Relaxed crystal structures

SrY3Cu4O8 (R-3m), relaxed in r2SCAN:
{"group": "R-3m", "cell": {"a": 7.198, "c": 17.058}, "sites": [["Sr", "3b", 0, 0, 0.5], ["Y", "9d", 0.5, 0, 0.5], ["Cu", "3a", 0, 0, 0], ["Cu", "9e", 0.5, 0, 0], ["O", "6c", 0, 0, 0.1054], ["O", "18h", 0.5119, 0.4881, 0.1041]]}

Sr3YCu8O16 (P-4), relaxed in r2SCAN:
{"group": "P-4", "cell": {"a": 5.855, "c": 9.505}, "sites": [["Y", "1a", 0, 0, 0], ["Sr", "1d", 0.5, 0.5, 0.5], ["Sr", "2g", 0, 0.5, 0.7528], ["Cu", "4h", 0.0021, 0.7556, 0.3743], ["Cu", "4h", 0.5105, 0.2395, 0.8753], ["O", "4h", 0.1367, 0.7363, 0.5482], ["O", "4h", 0.6727, 0.2359, 0.0437], ["O", "4h", 0.8699, 0.7831, 0.1982], ["O", "4h", 0.3676, 0.2601, 0.7027]]}

Ba2SrCu3O7 (Pmmm), relaxed in r2SCAN:
{"group": "Pmmm", "cell": {"a": 3.857, "b": 3.852, "c": 11.927}, "sites": [["Sr", "1h", 0.5, 0.5, 0.5], ["Ba", "2t", 0.5, 0.5, 0.1814], ["Cu", "1a", 0, 0, 0], ["Cu", "2q", 0, 0, 0.3387], ["O", "1e", 0, 0.5, 0], ["O", "2q", 0, 0, 0.1544], ["O", "2s", 0.5, 0, 0.3561], ["O", "2r", 0, 0.5, 0.3588]]}

BaYCu2O5 (P4/mmm), relaxed in r2SCAN:
{"group": "P4/mmm", "cell": {"a": 3.86, "c": 7.473}, "sites": [["Ba", "1a", 0, 0, 0], ["Y", "1b", 0, 0, 0.5], ["Cu", "2h", 0.5, 0.5, 0.2682], ["O", "1c", 0.5, 0.5, 0], ["O", "4i", 0, 0.5, 0.3111]]}

YCuO3 (P63cm), relaxed in r2SCAN:
{"group": "P6_3cm", "cell": {"a": 6.196, "c": 10.994}, "sites": [["Y", "2a", 0, 0, 0.272], ["Y", "4b", "1/3", "2/3", 0.2351], ["Cu", "6c", 0.3335, 0, 0], ["O", "6c", 0.3137, 0, 0.1635], ["O", "6c", 0.6477, 0, 0.3363], ["O", "2a", 0, 0, 0.4836], ["O", "4b", "1/3", "2/3", 0.013]]}

Sr2YCu2O6 (I4/mmm), relaxed in r2SCAN:
{"group": "I4/mmm", "cell": {"a": 3.799, "c": 19.496}, "sites": [["Y", "2a", 0, 0, 0], ["Sr", "4e", 0, 0, 0.1807], ["Cu", "4e", 0, 0, 0.5906], ["O", "8g", 0, 0.5, 0.0732], ["O", "4e", 0, 0, 0.6942]]}

BaCu2O4 (Cmmm), relaxed in SCAN:
{"group": "Cmmm", "cell": {"a": 5.334, "b": 7.071, "c": 5.767}, "sites": [["Ba", "2a", 0, 0, 0], ["Cu", "4j", 0, 0.2594, 0.5], ["O", "8m", 0.25, 0.25, 0.2877]]}

Ba2Cu5O10 (P2/m), relaxed in r2SCAN:
{"group": "P2/m", "cell": {"a": 4.453, "b": 5.911, "c": 10.098, "beta": 91.07}, "sites": [["Ba", "2m", 0.3916, 0, 0.2131], ["Cu", "2n", 0.7045, 0.5, 0.0984], ["Cu", "2n", 0.0735, 0.5, 0.3094], ["Cu", "1h", 0.5, 0.5, 0.5], ["O", "2j", 0.5, 0.2923, 0], ["O", "4o", 0.8862, 0.2919, 0.2047], ["O", "4o", 0.2828, 0.2984, 0.4064]]}

Cu3O4 (Fm-3m), relaxed in SCAN:
{"group": "Fm-3m", "cell": {"a": 8.859}, "sites": [["Cu", "24d", 0, 0.25, 0.25], ["O", "32f", 0.1431, 0.1431, 0.1431]]}

Cu2O3 (Fdd2), relaxed in SCAN:
{"group": "Fdd2", "cell": {"a": 11.848, "b": 9.561, "c": 3.439}, "sites": [["Cu", "16b", 0.0471, 0.1336, 0.145], ["O", "16b", 0.9182, 0.2321, 0.0233], ["O", "8a", 0, 0, 0.8185]]}

Cu5O7 (C2/c), relaxed in r2SCAN:
{"group": "C2/c", "cell": {"a": 9.769, "b": 3.379, "c": 15.119, "beta": 107.66}, "sites": [["Cu", "4a", 0, 0, 0], ["Cu", "8f", 0.8118, 0.4727, 0.0844], ["Cu", "8f", 0.6167, 0.2351, 0.2117], ["O", "8f", 0.9611, 0.8523, 0.1087], ["O", "8f", 0.8482, 0.3449, 0.9729], ["O", "8f", 0.7377, 0.6075, 0.1811], ["O", "4e", 0, 0.4095, 0.25]]}

Cu8O11 (Fdd2), relaxed in r2SCAN:
{"group": "Fdd2", "cell": {"a": 45.682, "b": 9.814, "c": 3.37}, "sites": [["Cu", "16b", 0.0121, 0.6345, 0.2351], ["Cu", "16b", 0.0523, 0.8892, 0.4739], ["Cu", "16b", 0.0787, 0.117, 0.0025], ["Cu", "16b", 0.105, 0.3431, 0.5225], ["O", "8a", 0, 0, 0.4102], ["O", "16b", 0.0217, 0.7705, 0.607], ["O", "16b", 0.0445, 0.0269, 0.8527], ["O", "16b", 0.0698, 0.2556, 0.6576], ["O", "16b", 0.0874, 0.9775, 0.346], ["O", "16b", 0.1133, 0.2052, 0.152]]}
